Relaxed surfaces of CoPd4Zr4Sn4 (P-43m)

Miller indices refer to the conventional cell with roughly a = 6.3 Å. A slab's termination, or an adsorbate's site, needn't be the most stable one. Unless it was free, the lattice is the bulk crystal's, which may come from another functional.

A (100) slab (4 Co, 16 Pd, 16 Sn and 16 Zr atoms), relaxed in r2SCAN+rVV10 with the first 20 atoms held:
52
Lattice="9.0163 0 0 0 9.0163 0 0 0 27.751" pbc="T T F"
Zr 2.229 0 12.299
Zr 6.787 0 12.299
Sn 0 2.249 12.285
Sn 4.508 2.26 12.285
Zr 2.279 4.508 12.299
Zr 6.737 4.508 12.299
Sn 0 6.768 12.285
Sn 4.508 6.757 12.285
Pd 0 0 13.876
Pd 4.508 0 13.876
Pd 0 4.508 13.876
Pd 4.508 4.508 13.876
Sn 2.249 0 15.466
Sn 6.768 0 15.466
Zr 0 2.229 15.452
Zr 4.508 2.279 15.452
Sn 2.26 4.508 15.466
Sn 6.757 4.508 15.466
Zr 4.508 6.737 15.452
Zr 0 6.787 15.452
Pd 4.508 0 7.856
Pd 0 4.508 7.856
Sn 2.144 0 9.011
Sn 6.873 0 9.011
Sn 2.365 4.508 9.011
Sn 6.652 4.508 9.011
Zr 0 2.134 9.127
Zr 4.508 2.374 9.127
Zr 4.508 6.642 9.127
Zr 0 6.882 9.127
Co 4.508 0 10.614
Co 0 4.508 10.614
Pd 2.254 2.254 10.728
Pd 6.762 2.254 10.728
Pd 2.254 6.762 10.728
Pd 6.762 6.762 10.728
Co 4.508 0 17.012
Pd 2.254 2.254 17.046
Pd 6.762 2.254 17.046
Co 0 4.508 17.012
Pd 2.254 6.762 17.046
Pd 6.762 6.762 17.046
Zr 2.333 0 18.636
Zr 6.683 0 18.636
Zr 2.175 4.508 18.636
Zr 6.842 4.508 18.636
Sn 4.508 2.165 18.76
Sn 0 2.344 18.76
Sn 0 6.673 18.76
Sn 4.508 6.852 18.76
Pd 0 0 19.986
Pd 4.508 4.508 19.986

A (100) slab (4 Co, 16 Pd, 16 Sn and 16 Zr atoms), relaxed in r2SCAN+rVV10 with the first 26 atoms held:
52
Lattice="9.0163 0 0 0 9.0163 0 0 0 26.1749" pbc="T T F"
Co 4.508 0 10.688
Pd 2.254 2.254 10.688
Pd 6.762 2.254 10.688
Co 0 4.508 10.688
Pd 2.254 6.762 10.688
Pd 6.762 6.762 10.688
Zr 2.229 0 12.299
Zr 6.787 0 12.299
Sn 0 2.249 12.285
Sn 4.508 2.26 12.285
Zr 2.279 4.508 12.299
Zr 6.737 4.508 12.299
Sn 0 6.768 12.285
Sn 4.508 6.757 12.285
Pd 0 0 13.876
Pd 4.508 0 13.876
Pd 0 4.508 13.876
Pd 4.508 4.508 13.876
Sn 2.249 0 15.466
Sn 6.768 0 15.466
Zr 0 2.229 15.452
Zr 4.508 2.279 15.452
Sn 2.26 4.508 15.466
Sn 6.757 4.508 15.466
Zr 4.508 6.737 15.452
Zr 0 6.787 15.452
Pd 0 0 7.618
Pd 4.508 4.508 7.618
Pd 4.508 0 7.682
Pd 0 4.508 7.682
Sn 2.235 0 9.021
Sn 6.781 0 9.021
Sn 2.273 4.508 9.021
Sn 6.743 4.508 9.021
Zr 0 2.238 9.108
Zr 4.508 2.271 9.108
Zr 4.508 6.746 9.108
Zr 0 6.779 9.108
Pd 2.254 2.254 17.025
Pd 6.762 2.254 17.025
Pd 2.254 6.762 17.025
Pd 6.762 6.762 17.025
Co 4.508 0 17.148
Co 0 4.508 17.148
Zr 2.227 0 18.62
Zr 6.79 0 18.62
Zr 2.282 4.508 18.62
Zr 6.735 4.508 18.62
Sn 0 2.24 18.76
Sn 4.508 2.268 18.76
Sn 4.508 6.748 18.76
Sn 0 6.776 18.76

A (110) slab (6 Co, 24 Pd, 24 Sn and 24 Zr atoms, net moment 0.1 μB), relaxed in r2SCAN+rVV10 with the first 26 atoms held:
78
Lattice="9.0163 0 0 0 12.751 0 0 0 26.2955" pbc="T T F"
Sn 0 1.59 12.039
Sn 4.508 1.59 12.028
Pd 2.254 3.188 12.033
Pd 6.762 3.188 12.033
Zr 4.508 4.799 12.008
Sn 0 7.966 12.039
Sn 4.508 7.966 12.028
Pd 2.254 9.563 12.033
Pd 6.762 9.563 12.033
Zr 4.508 11.175 12.008
Zr 0 4.799 12.058
Zr 0 11.175 12.058
Pd 0 0 14.287
Pd 4.508 0 14.287
Zr 2.229 1.576 14.287
Zr 6.787 1.576 14.287
Co 4.508 3.188 14.287
Sn 2.249 4.785 14.287
Sn 6.768 4.785 14.287
Pd 0 6.376 14.287
Pd 4.508 6.376 14.287
Zr 2.229 7.952 14.287
Zr 6.787 7.952 14.287
Co 4.508 9.563 14.287
Sn 2.249 11.161 14.287
Sn 6.768 11.161 14.287
Sn 0 1.597 7.414
Sn 4.508 1.551 7.39
Sn 4.508 7.927 7.39
Sn 0 7.973 7.414
Zr 0 4.803 7.586
Zr 4.508 4.798 7.621
Zr 0 11.179 7.587
Zr 4.508 11.175 7.621
Pd 2.263 3.254 7.683
Pd 6.753 3.254 7.683
Pd 2.263 9.63 7.684
Pd 6.754 9.63 7.684
Zr 2.307 1.595 9.748
Zr 6.709 1.595 9.748
Co 0 3.156 9.709
Zr 2.307 7.97 9.748
Zr 6.709 7.97 9.748
Co 0 9.531 9.709
Pd 0 0.003 9.796
Sn 2.254 4.827 9.816
Sn 6.763 4.827 9.816
Pd 0 6.379 9.796
Pd 4.508 6.356 9.778
Sn 2.253 11.203 9.816
Sn 6.763 11.203 9.816
Pd 4.508 12.732 9.778
Sn 0 1.652 16.502
Pd 2.271 3.181 16.515
Pd 6.746 3.181 16.515
Zr 0 4.839 16.532
Sn 0 8.027 16.502
Pd 2.271 9.556 16.515
Pd 6.746 9.556 16.515
Zr 0 11.215 16.532
Sn 4.508 1.584 16.554
Zr 4.508 4.798 16.627
Sn 4.508 7.959 16.554
Zr 4.508 11.174 16.627
Pd 4.508 0.005 18.744
Pd 0 0.097 18.661
Zr 2.268 1.61 18.735
Zr 6.748 1.61 18.735
Pd 4.508 6.38 18.744
Pd 0 6.472 18.661
Zr 2.269 7.985 18.734
Zr 6.748 7.985 18.734
Co 0 3.265 18.751
Co 0 9.64 18.751
Sn 2.227 4.731 18.943
Sn 6.79 4.731 18.943
Sn 2.226 11.106 18.943
Sn 6.79 11.106 18.943

A (111) slab (4 Co, 16 Pd, 16 Sn and 16 Zr atoms, net moment 1 μB), relaxed in r2SCAN+rVV10 with the first 21 atoms held:
52
Lattice="9.0163 0 0 -4.5082 7.8084 0 0 0 28.8341" pbc="T T F"
Sn 0 2.597 12.103
Sn 4.508 2.603 12.094
Sn -2.26 6.51 12.103
Sn 2.26 6.51 12.103
Pd 0 0 13.021
Pd 4.508 0 13.021
Pd -2.254 3.904 13.021
Pd 2.254 3.904 13.021
Zr 2.229 1.287 13.931
Zr 6.787 1.287 13.931
Zr 4.508 5.234 13.931
Zr 0 5.206 13.972
Co 4.508 2.603 14.862
Sn 0 0 15.775
Sn -2.249 3.907 15.784
Sn 2.249 3.907 15.784
Sn 0 7.802 15.784
Pd 2.254 1.301 16.702
Pd 6.762 1.301 16.702
Pd 0 5.206 16.702
Pd 4.508 5.206 16.702
Co 0 0 7.972
Sn 2.215 1.279 8.519
Sn 6.801 1.279 8.519
Sn 0 5.206 8.499
Sn 4.508 5.25 8.519
Pd 4.508 2.603 9.294
Pd 0 2.606 9.384
Pd -2.251 6.505 9.384
Pd 2.251 6.505 9.384
Zr 4.508 0.05 10.195
Zr 2.297 3.879 10.195
Zr 6.719 3.879 10.195
Zr 0 0 10.345
Co 0 5.206 11.167
Zr 0 2.636 17.625
Zr -2.225 6.49 17.625
Zr 2.225 6.49 17.625
Zr 4.508 2.603 17.678
Co 0 0 18.54
Sn 2.267 1.309 19.465
Sn 6.749 1.309 19.465
Sn 0 5.206 19.455
Sn 4.508 5.19 19.465
Pd 0 2.606 20.438
Pd -2.251 6.505 20.438
Pd 2.251 6.505 20.438
Pd 4.508 2.603 20.501
Zr -2.249 3.907 21.126
Zr 2.249 3.907 21.126
Zr 0 7.803 21.126
Zr 0 0 21.183
